Relaxed point defects in InSiAs (Imm2)

Each is one defect in a periodic cell, named by the atoms that it adds and removes. Nearby atoms may have rearranged, and its site needn't be the most stable one. Unless it was free, the lattice is the bulk crystal's, which may come from another functional.

One interstitial In atom (As16In17Si16, charge +3), loosely relaxed in r2SCAN+rVV10:
49
Lattice="8.1587 0 -5.9422 -8.1587 0 -5.9422 0 12.4255 0" pbc="T T T"
As 0.006 8.083 -10.674
As 0.022 4.183 -10.549
Si 0.018 0.128 -10.221
In 0.022 10.185 -9.059
In -2.157 7.991 -8.959
In 2.182 7.986 -8.971
Si -2.077 0.109 -8.922
Si 2.112 0.109 -8.926
In -2.041 4.253 -8.948
In 2.08 4.252 -8.938
As -2.022 2.01 -7.567
As 2.053 2.006 -7.566
As -2.113 10.504 -7.575
As 2.151 10.509 -7.577
Si -2.009 6.147 -7.222
Si -6.097 6.181 -7.245
Si 2.044 6.153 -7.222
Si 6.134 6.182 -7.246
In -4.067 1.99 -5.954
In 4.099 1.986 -5.954
Si -4.061 6.171 -6.005
Si 0.017 6.205 -5.977
Si 4.096 6.173 -6.005
In 0.015 1.99 -5.934
In 4.227 10.445 -5.806
In -4.191 10.452 -5.809
In 0.018 10.509 -5.834
As -3.988 8.113 -4.663
As 4.016 8.11 -4.656
As 0.013 8.157 -4.651
As -4.059 4.264 -4.633
As 0.018 4.277 -4.629
As 4.093 4.262 -4.638
Si -4.041 0.064 -4.282
Si 4.079 0.058 -4.282
Si 0.018 0.068 -4.24
Si -2.029 0.033 -3.013
Si 2.065 0.031 -3.013
In -2.021 4.27 -3.012
In 2.056 4.269 -3.012
In -1.979 8.125 -2.969
In 2.002 8.124 -2.967
As -2.066 1.974 -1.688
As 2.099 1.973 -1.689
As -2.099 10.474 -1.718
As 2.13 10.474 -1.716
In 0.017 2.004 -0.169
In 0.015 10.498 -0.218
Si 0.018 6.035 -0.099

One interstitial In atom (As16In17Si16, charge -1), loosely relaxed in r2SCAN+rVV10:
49
Lattice="8.1587 0 -5.9422 -8.1587 0 -5.9422 0 12.4255 0" pbc="T T T"
As -0.083 4.247 -10.616
As -0.052 8.095 -10.57
Si -0.149 0.058 -10.313
Si 1.86 12.415 -9.109
In 1.956 4.26 -8.968
In 2.011 8.056 -8.961
Si -2.121 0.023 -8.945
In -2.046 4.208 -8.869
In -2.161 8.027 -8.898
As 1.851 10.401 -7.801
As 2.003 1.951 -7.698
As -2.034 10.439 -7.635
As -2.057 1.931 -7.544
Si 6.074 6.219 -7.266
Si -2.037 6.15 -7.196
Si -6.151 6.195 -7.243
Si 2.049 6.166 -7.24
In 3.979 11.734 -7.1
In 0.051 1.995 -5.989
In 4.053 2.127 -5.99
Si -4.106 6.204 -5.989
Si 0.013 6.205 -5.986
Si 4.069 6.219 -5.974
In -4.05 10.528 -5.979
In 0.02 10.458 -5.96
In -4.132 1.945 -5.929
In -7.944 10.444 -5.917
In 5.504 10.279 -5.025
As -0.058 8.149 -4.65
As -4.142 8.184 -4.695
As 3.922 8.156 -4.651
As -4.137 4.27 -4.647
As -0.012 4.264 -4.639
As 4.073 4.323 -4.57
Si 0.052 0.032 -4.375
Si -4.146 0.001 -4.251
Si 4.047 0.095 -4.342
Si -2.008 0.05 -3.164
Si 2.051 0.013 -3.111
In 2 4.247 -2.958
In -2.078 4.291 -3.023
In -2.126 8.145 -3.024
In 1.944 8.144 -2.952
As -2.068 1.986 -1.757
As -1.808 10.48 -1.845
As 2.118 10.49 -1.758
As 2.031 1.92 -1.697
In -0.057 1.976 -0.104
Si -0.04 6.199 -0.077

One interstitial In atom (As16In17Si16, charge -3), loosely relaxed in r2SCAN+rVV10:
49
Lattice="8.1587 0 -5.9422 -8.1587 0 -5.9422 0 12.4255 0" pbc="T T T"
As -0.116 4.354 -10.557
As -0.144 8.208 -10.642
Si -0.216 0.218 -10.307
Si 1.902 0.146 -9.247
In 1.968 8.113 -9.08
In 2.007 4.344 -8.993
In -2.25 4.377 -9.012
Si -2.03 0.096 -8.761
In -1.982 8.496 -8.759
As 1.618 10.522 -8.115
As 2.063 1.998 -7.785
As -1.99 2.132 -7.562
Si 6.039 6.219 -7.253
Si -6.221 6.306 -7.26
Si -2.025 6.314 -7.31
Si 2.03 6.257 -7.278
As -1.637 10.692 -7.309
In 4.122 10.784 -7.286
In 4.073 1.083 -6.302
Si -4.107 6.317 -6.081
In -3.95 10.617 -6.064
In -4.052 2.046 -5.951
In 0.134 2.075 -6.041
In 8.003 2.133 -6.039
Si 4.032 5.997 -5.98
Si -0.004 6.202 -6.024
Si 8.065 6.248 -6.003
In 7.965 10.59 -5.89
In 1.123 10.426 -5.492
As 4.027 3.831 -4.86
In 3.95 9.786 -4.765
As -4.102 4.394 -4.699
As -0.148 8.168 -4.747
As -4.143 8.26 -4.749
As 0.074 4.309 -4.638
Si 0.206 0.147 -4.392
Si -4.065 0.072 -4.319
As 4.034 7.209 -3.993
Si 4.09 12.293 -3.964
Si -1.873 0.117 -3.301
In -2.04 4.332 -3.065
In -2.157 8.073 -3.073
In 2.174 4.383 -3.046
In 1.775 8.318 -2.944
Si 2.033 0.174 -2.845
As -1.59 10.484 -2.182
As -2.073 1.984 -1.838
As 2.006 2.144 -1.573
As 1.963 10.605 -1.509

One interstitial In atom (As16In17Si16, charge +2, atomic moments summing to 0.5 μB), relaxed in r2SCAN+rVV10:
49
Lattice="8.1587 0 -5.9422 -8.1587 0 -5.9422 0 12.4255 0" pbc="T T T"
As -0.008 4.26 -10.557
As -0.014 8.157 -10.591
Si 0.008 0.06 -10.238
Si -2.026 0.048 -8.986
In 2.041 4.237 -8.951
Si 2.038 0.096 -8.865
In -2.024 4.241 -8.878
In -2.055 8.086 -8.925
In 2.047 7.902 -8.774
As -1.842 10.461 -7.751
As -2.019 1.938 -7.581
As 2.04 10.466 -7.562
As 2.037 2.015 -7.529
Si -6.118 6.196 -7.24
Si -2.035 6.192 -7.208
Si 6.118 6.194 -7.206
Si 2.043 6.032 -7.1
In -3.793 10.565 -6.14
In 7.875 10.556 -6.131
In -4.107 1.994 -5.997
Si -4.093 6.188 -5.987
In -0.014 1.968 -5.903
In 4.088 1.965 -5.902
Si -0.028 6.185 -5.92
Si 4.111 6.182 -5.919
In 0.012 10.471 -5.888
In 4.069 10.47 -5.889
As -4.057 8.161 -4.655
As 4.11 4.249 -4.582
As -4.068 4.261 -4.614
As -0.029 4.251 -4.583
As 0.012 8.155 -4.617
As 4.072 8.154 -4.617
In -6.114 10.226 -4.538
Si 0.003 0.013 -4.255
Si 4.076 0.01 -4.253
Si -4.088 0.06 -4.294
Si -2.054 0.05 -3.043
Si 2.039 0.019 -2.996
In 2.04 4.289 -2.999
In -2.02 8.088 -2.982
In -2.053 4.247 -2.935
In 2.042 8.157 -2.948
As -2.233 10.465 -1.806
As 2.038 1.989 -1.699
As -2.066 1.942 -1.64
As 2.04 10.488 -1.643
In 0.022 1.994 -0.057
Si 0.019 6.187 -0.044

One interstitial In atom (As16In17Si16, charge -2, atomic moments summing to 0.3 μB), loosely relaxed in r2SCAN+rVV10:
49
Lattice="8.1587 0 -5.9422 -8.1587 0 -5.9422 0 12.4255 0" pbc="T T T"
As -0.159 8.238 -10.669
As -0.101 4.342 -10.533
Si -0.141 0.194 -10.314
Si 1.986 0.158 -9.272
In -2.237 4.376 -9.008
In 2.029 4.363 -8.972
In 1.901 8.2 -9.046
Si -2.007 0.07 -8.844
In -2.003 8.41 -8.803
As 1.984 10.631 -8.022
As 2.12 1.993 -7.786
As -2 2.105 -7.632
As -1.629 10.637 -7.412
Si -2.029 6.29 -7.296
Si 2.014 6.302 -7.291
Si -6.217 6.243 -7.224
Si 6.051 6.225 -7.246
In 4.399 10.364 -7.074
In 4.078 1.455 -6.09
In 0.117 2.05 -6.107
Si -4.104 6.308 -6.076
In -3.885 10.561 -6.067
In -4.031 2.098 -6.004
In 8.036 2.127 -6.025
Si 4.023 6.076 -6
Si -0.015 6.187 -6.034
Si 8.072 6.232 -5.983
In 8.101 10.603 -5.93
In 0.788 10.448 -5.638
As 3.988 3.946 -4.825
As 0.028 4.273 -4.672
As -4.096 4.392 -4.687
As -0.17 8.12 -4.707
As -4.198 8.249 -4.738
In 3.522 9.78 -4.659
Si -4.035 0.1 -4.43
Si 0.154 0.18 -4.389
Si 4.092 12.263 -4.059
As 4.016 7.238 -3.97
Si -1.925 0.172 -3.285
In -2.213 8.073 -3.064
In -2.042 4.326 -3.042
In 2.079 4.353 -3.04
Si 2.038 0.164 -2.894
In 1.681 8.242 -2.849
As -1.474 10.536 -2.235
As -2.089 1.989 -1.788
As 2.006 2.117 -1.593
As 2.056 10.592 -1.559

One interstitial In atom (As16In17Si16, charge -4, atomic moments summing to 0.4 μB), relaxed in r2SCAN+rVV10:
49
Lattice="8.1587 0 -5.9422 -8.1587 0 -5.9422 0 12.4255 0" pbc="T T T"
As -0.077 8.191 -10.618
As -0.103 4.34 -10.537
Si -0.285 0.226 -10.298
Si 1.829 0.16 -9.283
In -2.249 4.349 -8.993
In 2.025 4.372 -8.972
In 2.046 8.2 -8.998
Si -2.078 0.103 -8.764
In -1.93 8.445 -8.741
As 1.417 10.6 -8.13
As 2.081 2.001 -7.806
As -2.005 2.117 -7.528
In 4.12 10.576 -7.522
Si -6.216 6.275 -7.261
Si -2.002 6.281 -7.291
As -1.686 10.686 -7.332
Si 6.043 6.24 -7.233
Si 2.054 6.286 -7.247
In 4.071 0.884 -6.436
In 0.165 2.066 -6.056
Si -4.102 6.299 -6.101
In -3.981 10.635 -6.056
In 7.975 2.124 -6.047
Si 0.013 6.223 -5.995
Si 8.078 6.235 -5.995
In -4.061 1.994 -5.891
Si 4.049 6.02 -5.909
In 7.871 10.58 -5.851
In 1.189 10.41 -5.483
In 4.004 9.867 -4.871
As 4.031 3.835 -4.85
As -4.145 8.252 -4.783
As -4.096 4.388 -4.698
As -0.172 8.185 -4.703
As 0.065 4.302 -4.63
Si 0.265 0.147 -4.405
Si -4.077 0.026 -4.24
As 4.047 7.354 -3.985
Si 4.082 12.327 -3.991
Si -1.821 0.148 -3.366
In -2.043 4.349 -3.041
In 2.172 4.355 -3.044
In -2.247 8.155 -2.993
In 1.761 8.319 -2.896
Si 2.051 0.175 -2.849
As -1.417 10.555 -2.266
As -2.089 1.98 -1.859
As 2.008 2.134 -1.551
As 1.932 10.624 -1.491

One interstitial Si atom (As16In16Si17, charge +4), loosely relaxed in r2SCAN+rVV10:
49
Lattice="8.1587 0 -5.9422 -8.1587 0 -5.9422 0 12.4255 0" pbc="T T T"
Si -0.004 6.123 -11.796
In -0.009 10.316 -11.809
Si -0.013 1.596 -11.678
As 0.002 3.928 -10.566
As 0 8.036 -10.416
Si -0.007 12.301 -10.097
Si -2.078 12.339 -8.868
Si 2.072 12.341 -8.87
In -1.979 4.134 -8.783
In 1.982 4.133 -8.786
In -2.094 8.095 -8.844
In 2.09 8.097 -8.838
As -2.037 10.392 -7.552
As 2.033 10.394 -7.552
As -2.05 1.842 -7.51
As 2.051 1.841 -7.511
As -6.086 10.375 -7.434
As 6.078 10.377 -7.443
As -6.295 1.729 -7.27
As 6.292 1.754 -7.299
Si -2.031 6.147 -7.196
Si 2.026 6.144 -7.196
Si -6.151 6.222 -7.167
Si 6.152 6.223 -7.177
Si -4.074 6.15 -5.951
Si 4.078 6.153 -5.962
In 0.002 1.775 -5.863
Si -0.002 6.23 -5.938
In -0.001 10.422 -5.932
In -4.032 1.815 -5.828
In 4.039 1.804 -5.836
In -4.002 10.419 -5.835
In 4 10.418 -5.835
As -4.273 4.177 -4.655
As 0.002 4.193 -4.67
As 4.295 4.174 -4.673
As -4.082 8.079 -4.589
As 4.077 8.077 -4.592
As 0 8.151 -4.585
Si -0.003 12.29 -4.166
Si -4.025 12.343 -4.12
Si 4.018 12.343 -4.116
In 2.252 4.628 -3.274
In -2.228 4.555 -3.225
In -2.03 8.178 -2.963
In 2.025 8.177 -2.957
Si -1.975 12.294 -2.865
Si 1.969 12.288 -2.864
In 0.049 3.783 -1.699

One interstitial Si atom (As16In16Si17, charge -2), relaxed in r2SCAN+rVV10:
49
Lattice="8.1587 0 -5.9422 -8.1587 0 -5.9422 0 12.4255 0" pbc="T T T"
In 0.011 10.367 -11.873
Si 1.214 0.014 -10.7
Si -1.16 12.408 -10.688
As 0.003 4.284 -10.502
As -0.005 8.135 -10.502
In -2.054 4.244 -8.854
In 2.065 4.231 -8.859
In -2.065 8.192 -8.858
In 2.054 8.176 -8.857
Si -2.338 0.003 -8.772
Si 2.354 12.419 -8.766
As -2.135 1.973 -7.484
As 2.122 1.964 -7.479
As 2.125 10.447 -7.484
As -2.131 10.46 -7.481
Si -6.142 6.213 -7.283
Si 6.135 6.209 -7.282
Si -2.059 6.218 -7.208
Si 2.056 6.204 -7.208
Si -4.132 6.214 -5.99
Si -0.001 6.211 -5.978
Si 4.127 6.207 -5.986
In -0.008 1.944 -5.949
In 8.141 2.053 -5.933
In -0.003 10.478 -5.948
In -4.23 1.895 -5.83
In 4.221 1.903 -5.835
In -4.231 10.527 -5.828
In 4.217 10.517 -5.838
As 0.002 4.266 -4.652
As -0.006 8.155 -4.652
As -4.134 4.277 -4.647
As 4.14 4.275 -4.636
As -4.144 8.148 -4.641
As 4.13 8.144 -4.643
Si 0.003 12.423 -4.285
Si -3.884 -0.001 -4.138
Si 3.904 12.422 -4.149
In -2.07 4.265 -3.051
Si 1.926 0.007 -3.001
In 2.065 4.262 -3.046
In -2.071 8.158 -3.048
In 2.063 8.16 -3.048
Si -1.912 12.414 -2.989
As -2.026 2.002 -1.72
As 2.008 2 -1.708
As -2.012 10.416 -1.705
As 2.023 10.425 -1.719
Si -0.003 6.21 -0.025

One interstitial Si atom (As16In16Si17, charge -4), loosely relaxed in r2SCAN+rVV10:
49
Lattice="8.1587 0 -5.9422 -8.1587 0 -5.9422 0 12.4255 0" pbc="T T T"
In -0.094 1.818 -11.7
As 0.004 4.328 -10.622
As -0.019 8.224 -10.635
Si -0.058 12.21 -10.005
Si 2.189 0.353 -9.314
Si -2.325 0.031 -9.213
In -2.002 4.354 -8.942
In 2.005 4.534 -8.936
In -1.99 8.198 -8.882
In 1.685 8.579 -8.639
As 3.023 10.857 -8.318
As -1.993 1.943 -7.823
As 2.012 2.138 -7.762
As -2.181 10.59 -7.778
Si 0.235 10.935 -7.839
As 5.954 10.619 -7.396
Si -6.086 6.212 -7.216
Si -1.974 6.247 -7.181
Si 6.076 6.257 -7.222
Si 1.995 6.423 -7.163
In 0.048 0.972 -6.435
In 3.986 2.064 -6.061
In -3.87 2.09 -6.041
Si -4.043 6.275 -5.956
Si 4.061 6.223 -5.92
Si 0.008 6.087 -5.815
In -3.976 10.509 -5.833
In 3.365 10.448 -5.715
In 0.566 10.092 -5.389
As 0.007 3.946 -4.753
As -4.051 4.346 -4.595
As 4.017 4.275 -4.571
As 4.135 8.15 -4.564
As -4.271 8.185 -4.558
Si -3.847 0.187 -4.362
Si 3.83 0.159 -4.378
As -0.144 7.861 -4.273
Si -0.006 12.292 -4.094
In -1.94 4.336 -3.012
Si -2 0.069 -2.918
Si 2 0.142 -2.903
In 1.907 4.24 -2.949
In 2.092 8.179 -2.895
In -2.29 8.338 -2.801
As -2.036 2.059 -1.625
As 2.14 10.547 -1.629
As 2.029 2.013 -1.477
Si -0.001 6.28 -0.066
In 0.01 10.545 -0.082

One interstitial Si atom (As16In16Si17, charge +3, atomic moments summing to 0.5 μB), relaxed in r2SCAN+rVV10:
49
Lattice="8.1587 0 -5.9422 -8.1587 0 -5.9422 0 12.4255 0" pbc="T T T"
Si -0.009 6.149 -11.795
In -0.01 10.34 -11.81
Si -0.008 1.697 -11.744
As -0.001 3.96 -10.542
As -0.006 8.065 -10.414
Si -0.01 12.365 -10.158
Si -2.064 12.363 -8.879
Si 2.053 12.363 -8.888
In -1.994 4.145 -8.786
In 2 4.146 -8.804
In -2.091 8.106 -8.832
In 2.076 8.101 -8.826
As -2.033 10.412 -7.555
As 2.025 10.414 -7.559
As -2.049 1.853 -7.502
As 2.046 1.853 -7.514
Si 2.02 6.139 -7.183
Si -6.113 6.206 -7.174
Si -2.023 6.15 -7.184
Si 6.125 6.186 -7.198
Si 4.08 6.179 -5.965
In 4.049 1.774 -5.85
Si -4.062 6.17 -5.941
Si -0.003 6.18 -5.903
In -0.001 10.417 -5.919
In 4.017 10.416 -5.852
In -4.058 1.797 -5.845
In 0.006 1.825 -5.842
In -4.023 10.42 -5.849
As -4.269 4.168 -4.688
As 4.328 4.164 -4.731
As -0.007 4.187 -4.577
As -4.084 8.09 -4.573
As -0.003 8.135 -4.59
As 4.07 8.086 -4.576
Si -0.007 12.3 -4.176
Si -4.032 12.344 -4.123
Si 4.022 12.336 -4.116
In 2.36 4.458 -3.199
In -2.329 4.273 -3.057
In -2.029 8.123 -2.957
In 2.016 8.146 -2.948
Si -1.985 12.283 -2.869
Si 1.969 12.287 -2.87
In 0.093 3.942 -1.652
As -2.065 10.352 -1.522
As 2.055 10.364 -1.511
As -1.92 1.788 -1.426
As 1.906 1.78 -1.41

One interstitial Si atom (As16In16Si17, charge +1, atomic moments summing to 0.3 μB), loosely relaxed in r2SCAN+rVV10:
49
Lattice="8.1587 0 -5.9422 -8.1587 0 -5.9422 0 12.4255 0" pbc="T T T"
As 0.006 4.287 -10.517
As 0.007 8.109 -10.534
Si -0.062 12.402 -10.204
Si 2.042 12.41 -8.953
In 2.045 4.249 -8.879
In -2.059 4.267 -8.905
In -2.054 8.122 -8.916
In 2.035 8.141 -8.876
Si -2.102 12.398 -8.931
As -2.006 1.937 -7.623
As 2.039 1.931 -7.605
As -2.013 10.439 -7.618
As 2.044 10.46 -7.602
Si -6.119 6.195 -7.234
Si -2.049 6.198 -7.217
Si 2.039 6.192 -7.21
Si 6.129 6.184 -7.217
Si -4.09 6.197 -5.974
Si -0.004 6.189 -5.969
Si 4.084 6.185 -5.97
In 0.013 1.921 -5.939
In 4.072 1.931 -5.943
In -3.967 2.036 -5.92
In 8.05 2.04 -5.901
In -3.972 10.359 -5.903
In 0.009 10.44 -5.94
In 4.071 10.448 -5.936
In 8.058 10.363 -5.922
Si -6.118 0.019 -5.664
As -0.008 4.233 -4.642
As 4.088 4.237 -4.633
As -4.082 4.283 -4.589
As -4.089 8.106 -4.58
As -0.01 8.135 -4.63
As 4.089 8.138 -4.64
Si -4.013 12.412 -4.262
Si 0.02 12.392 -4.278
Si 4.063 12.404 -4.278
In -2.021 4.26 -2.971
In 2.034 4.286 -3.02
In -2.027 8.115 -2.964
In 2.047 8.112 -3.018
Si -1.974 12.401 -2.988
Si 2.042 12.398 -3.028
As -2.062 1.939 -1.677
As -2.069 10.441 -1.678
As 2.036 1.935 -1.643
As 2.048 10.446 -1.633
Si 0.011 6.191 -0.032

One interstitial Si atom (As16In16Si17, charge -1, atomic moments summing to 0.3 μB), loosely relaxed in r2SCAN+rVV10:
49
Lattice="8.1587 0 -5.9422 -8.1587 0 -5.9422 0 12.4255 0" pbc="T T T"
Si 1.186 0.007 -10.693
Si -1.136 12.419 -10.684
As -0.001 4.276 -10.513
As 0 8.146 -10.513
In 2.056 4.245 -8.867
In -2.054 4.253 -8.864
In -2.056 8.176 -8.867
In 2.054 8.168 -8.866
Si -2.339 0.007 -8.762
Si 2.353 12.414 -8.753
As -2.109 1.977 -7.495
As 2.093 1.967 -7.501
As 2.103 10.442 -7.494
As -2.097 10.456 -7.503
Si -6.139 6.213 -7.268
Si 6.134 6.21 -7.266
Si -2.054 6.215 -7.208
Si 2.05 6.207 -7.209
Si -4.124 6.212 -5.989
Si -0.002 6.21 -5.973
Si 4.118 6.208 -5.987
In -0.005 1.939 -5.934
In 4.16 1.916 -5.853
In -0.001 10.482 -5.934
In -4.177 1.902 -5.841
In -4.165 10.512 -5.849
In 4.168 10.511 -5.845
As -4.131 4.275 -4.641
As 0.002 4.263 -4.643
As 4.129 4.277 -4.632
As -4.131 8.145 -4.637
As 4.127 8.144 -4.637
As -0.005 8.158 -4.643
Si 0.004 12.423 -4.254
Si 3.906 0.004 -4.147
Si -3.892 12.417 -4.139
Si 1.933 0.002 -2.964
In -2.069 4.282 -3.043
In 2.063 4.272 -3.032
In -2.068 8.148 -3.034
In 2.063 8.145 -3.039
Si -1.921 12.418 -2.958
As -2.068 2.013 -1.713
As 2.04 2.004 -1.692
As -2.047 10.413 -1.693
As 2.061 10.414 -1.707
In -0.025 2.076 -0.067
In 0.011 10.348 -0.063
Si -0.002 6.211 -0.023

One interstitial Si atom (As16In16Si17, charge -3, atomic moments summing to 0.4 μB), loosely relaxed in r2SCAN+rVV10:
49
Lattice="8.1587 0 -5.9422 -8.1587 0 -5.9422 0 12.4255 0" pbc="T T T"
In -0.066 1.835 -11.716
As -0.008 4.319 -10.622
As -0.054 8.204 -10.623
Si -0.042 12.244 -10.022
Si 2.209 0.334 -9.271
Si -2.3 0.017 -9.162
In 2.007 4.51 -8.954
In -2.001 4.364 -8.94
In -2.056 8.236 -8.905
In 1.659 8.529 -8.643
As 3.043 10.785 -8.368
Si 0.294 10.952 -7.857
As -1.993 1.957 -7.818
As 2.026 2.13 -7.743
As -2.141 10.588 -7.71
As 6.012 10.593 -7.403
Si -6.105 6.189 -7.212
Si -2.001 6.269 -7.204
Si 6.066 6.253 -7.23
Si 1.974 6.388 -7.174
In 0.05 1.01 -6.415
In -3.874 2.105 -6.044
In 3.985 2.08 -6.021
Si -4.054 6.264 -5.964
Si 4.039 6.228 -5.942
Si -0.017 6.097 -5.839
In -3.997 10.515 -5.814
In 3.565 10.509 -5.819
In 0.522 10.133 -5.411
As -0.022 3.95 -4.762
As -4.05 4.343 -4.595
As 4.017 4.306 -4.56
As -4.292 8.175 -4.568
As 4.055 8.178 -4.599
Si -3.842 0.206 -4.36
Si 3.836 0.153 -4.341
As -0.131 7.886 -4.297
Si -0.002 12.314 -4.071
In 1.887 4.239 -2.97
In -1.952 4.315 -2.997
Si -2.008 0.071 -2.895
Si 2 0.122 -2.88
In 2.073 8.162 -2.869
In -2.298 8.313 -2.832
As -2.042 2.047 -1.592
As 2.144 10.53 -1.622
As 2.038 2.015 -1.489
Si -0.019 6.27 -0.068
In 0.043 10.528 -0.046

One interstitial As atom (As17In16Si16, charge +1), loosely relaxed in r2SCAN+rVV10:
49
Lattice="8.1587 0 -5.9422 -8.1587 0 -5.9422 0 12.4255 0" pbc="T T T"
As 0.161 4.343 -10.812
As 0.006 8.223 -10.646
Si 0.054 0.034 -10.261
As -2.013 3.331 -10.333
In -2.002 8.046 -8.992
In 2.029 8.259 -8.981
Si -1.99 12.412 -8.995
Si 2.041 12.38 -8.962
In 2.004 4.371 -8.89
In -1.999 3.828 -7.836
As 2.013 1.984 -7.734
As -1.99 10.387 -7.695
As 2.059 10.496 -7.573
Si -6.03 6.33 -7.262
Si 2.025 6.34 -7.27
Si 6.159 6.258 -7.347
As -1.987 1.361 -7.073
Si -2.002 6.265 -7.136
In 4.035 1.905 -6.101
Si 4.114 6.343 -6.118
In -3.98 10.524 -5.985
In 0.001 10.515 -5.985
In 4.161 10.523 -5.995
Si -4.059 6.309 -5.919
Si 0.058 6.308 -5.921
In -4.255 1.963 -5.81
In 0.273 1.963 -5.803
As 3.983 4.344 -4.89
As 4.144 8.214 -4.694
As -4.105 4.327 -4.613
As 0.105 4.328 -4.612
As -4.051 8.257 -4.616
As 0.052 8.252 -4.612
Si 4.123 0.033 -4.313
Si -4.088 12.399 -4.24
Si 0.106 12.39 -4.242
Si -1.988 0.04 -3.081
In -2 4.249 -3.01
In 2.164 4.374 -2.956
In -2.002 8.229 -3.01
In 2.125 8.25 -3.029
Si 2.134 12.379 -3.018
As 2.164 1.986 -1.796
As -1.988 1.943 -1.709
As -1.995 10.526 -1.724
As 2.12 10.493 -1.63
Si 0.04 6.338 -0.168
In 0.148 1.923 -0.147
In 0.015 10.533 -0.063

One interstitial As atom (As17In16Si16, charge +3), relaxed in r2SCAN+rVV10:
49
Lattice="8.1587 0 -5.9422 -8.1587 0 -5.9422 0 12.4255 0" pbc="T T T"
As 0.025 8.166 -10.67
As 0.01 4.215 -10.572
Si 0.014 12.422 -10.222
In -2.035 4.257 -8.956
In 2.057 4.262 -8.958
In -2.125 8.037 -8.96
In 2.161 8.033 -8.958
As 0.008 10.237 -8.974
Si -2.098 0.092 -8.936
Si 2.129 0.081 -8.937
As -1.996 2 -7.582
As 2.04 1.999 -7.594
As -2.109 10.515 -7.58
As 2.142 10.502 -7.581
Si -6.093 6.185 -7.238
Si -2.007 6.163 -7.238
Si 2.045 6.16 -7.233
Si 6.123 6.187 -7.235
In -4.043 1.991 -5.969
In 4.086 1.987 -5.979
Si -4.05 6.174 -6
Si 0.018 6.203 -5.987
Si 4.085 6.177 -5.994
In 0.027 1.985 -5.936
In -4.207 10.46 -5.813
In 0.02 10.49 -5.822
In 4.237 10.466 -5.817
As -4.005 8.116 -4.666
As 4.04 8.123 -4.662
As -4.048 4.262 -4.623
As 0.011 4.277 -4.629
As 4.073 4.258 -4.624
As 0.016 8.141 -4.644
Si -4.024 0.073 -4.284
Si 4.06 0.078 -4.281
Si 0.02 0.066 -4.244
Si -2.02 0.018 -3.016
Si 2.055 0.02 -3.012
In 2.034 4.247 -2.99
In -2.01 4.255 -2.987
In -1.996 8.107 -2.983
In 2.028 8.109 -2.98
As -2.042 1.951 -1.675
As 2.089 1.95 -1.668
As -2.094 10.452 -1.749
As 2.122 10.452 -1.741
In 0.01 10.5 -0.227
In 0.02 1.981 -0.098
Si 0.015 6.094 -0.104

One interstitial As atom (As17In16Si16, charge -1), loosely relaxed in r2SCAN+rVV10:
49
Lattice="8.1587 0 -5.9422 -8.1587 0 -5.9422 0 12.4255 0" pbc="T T T"
In 0.074 1.997 -11.788
In -0.05 10.488 -11.809
As 0.086 4.321 -10.553
As 0.089 8.162 -10.558
Si -0.099 0.026 -10.166
Si -2.078 0.001 -8.96
In -1.978 4.258 -8.956
In -1.992 8.101 -8.993
In 2.089 4.317 -8.869
In 2.076 8.347 -8.822
Si 1.659 12.296 -8.669
As -1.974 1.974 -7.653
As -2.087 10.401 -7.731
As 2.077 1.956 -7.609
As -6.011 1.929 -7.467
Si -6.076 6.206 -7.26
Si -2.006 6.183 -7.257
Si 6.125 6.247 -7.173
Si 2.057 6.282 -7.209
As 1.553 10.455 -7.176
In -4.211 10.236 -6.182
In 0.036 1.982 -5.951
Si -4.034 6.121 -5.987
Si -8.1 6.244 -5.981
In 3.922 10.527 -6.005
In -3.919 1.884 -5.878
In 4.071 1.95 -5.904
Si 4.075 6.218 -5.933
Si -0.001 6.251 -5.948
In -0.595 10.631 -5.541
Si -3.036 12.257 -4.659
As -4.05 4.198 -4.596
As 0.018 4.282 -4.602
As 4.09 4.259 -4.599
As -4.067 8.032 -4.633
As -0.087 8.172 -4.562
As 4.099 8.195 -4.645
Si 4.117 12.412 -4.255
Si 0.231 0.176 -4.117
As -4.805 11.077 -3.694
In 2.036 8.142 -3.032
Si 2.201 0.041 -2.94
In 2.064 4.209 -2.93
In -2.014 4.327 -2.943
In -2.088 8.203 -2.887
Si -1.698 0.171 -2.828
As 1.873 10.46 -1.748
As -2.071 10.562 -1.595
As -1.982 2.08 -1.515

One interstitial As atom (As17In16Si16, charge -3), loosely relaxed in r2SCAN+rVV10:
49
Lattice="8.1587 0 -5.9422 -8.1587 0 -5.9422 0 12.4255 0" pbc="T T T"
Si -0.006 6.017 -11.869
As 0.002 8.089 -10.77
As 0 3.93 -10.736
As 0.357 10.811 -9.941
Si -0.077 0.756 -9.685
In -1.887 4.212 -8.886
In -1.892 8.143 -8.947
In 1.934 8.135 -8.94
Si 1.974 12.253 -8.858
In 1.872 4.108 -8.838
Si -2.076 0.161 -8.685
As -2.002 10.475 -7.543
As 2.146 1.841 -7.439
As 2.228 10.366 -7.383
As -2.181 2.063 -7.308
Si 2.016 6.162 -7.253
Si 6.164 6.126 -7.247
Si -6.161 6.156 -7.233
Si -2.008 6.208 -7.232
Si -4.105 6.209 -6.019
Si 4.109 6.171 -6.038
In 0.029 1.9 -5.9
Si 0.009 6.197 -5.947
In -4.076 10.459 -5.918
In 0.067 10.468 -5.913
In -4.263 2.04 -5.764
In 4.185 2.04 -5.848
In 4.256 10.44 -5.74
As 0.031 4.24 -4.617
As 4.178 4.324 -4.57
As -4.114 8.13 -4.629
As -0.021 8.139 -4.606
As 4.142 8.054 -4.599
As -4.196 4.355 -4.548
Si -4.228 12.405 -4.264
Si 4.245 0.077 -4.228
Si -0.009 12.393 -4.195
Si -2.164 12.396 -3.078
Si 2.151 12.421 -3.102
In 2.097 4.248 -2.995
In -2.062 4.259 -3.05
In 2.049 8.044 -3.019
In -2.078 8.089 -2.966
As 2.293 10.391 -1.892
As -2.164 1.961 -1.803
As 2.107 1.946 -1.744
As -2.128 10.414 -1.749
In 0.14 11.033 -0.622
In -0.068 1.424 -0.354
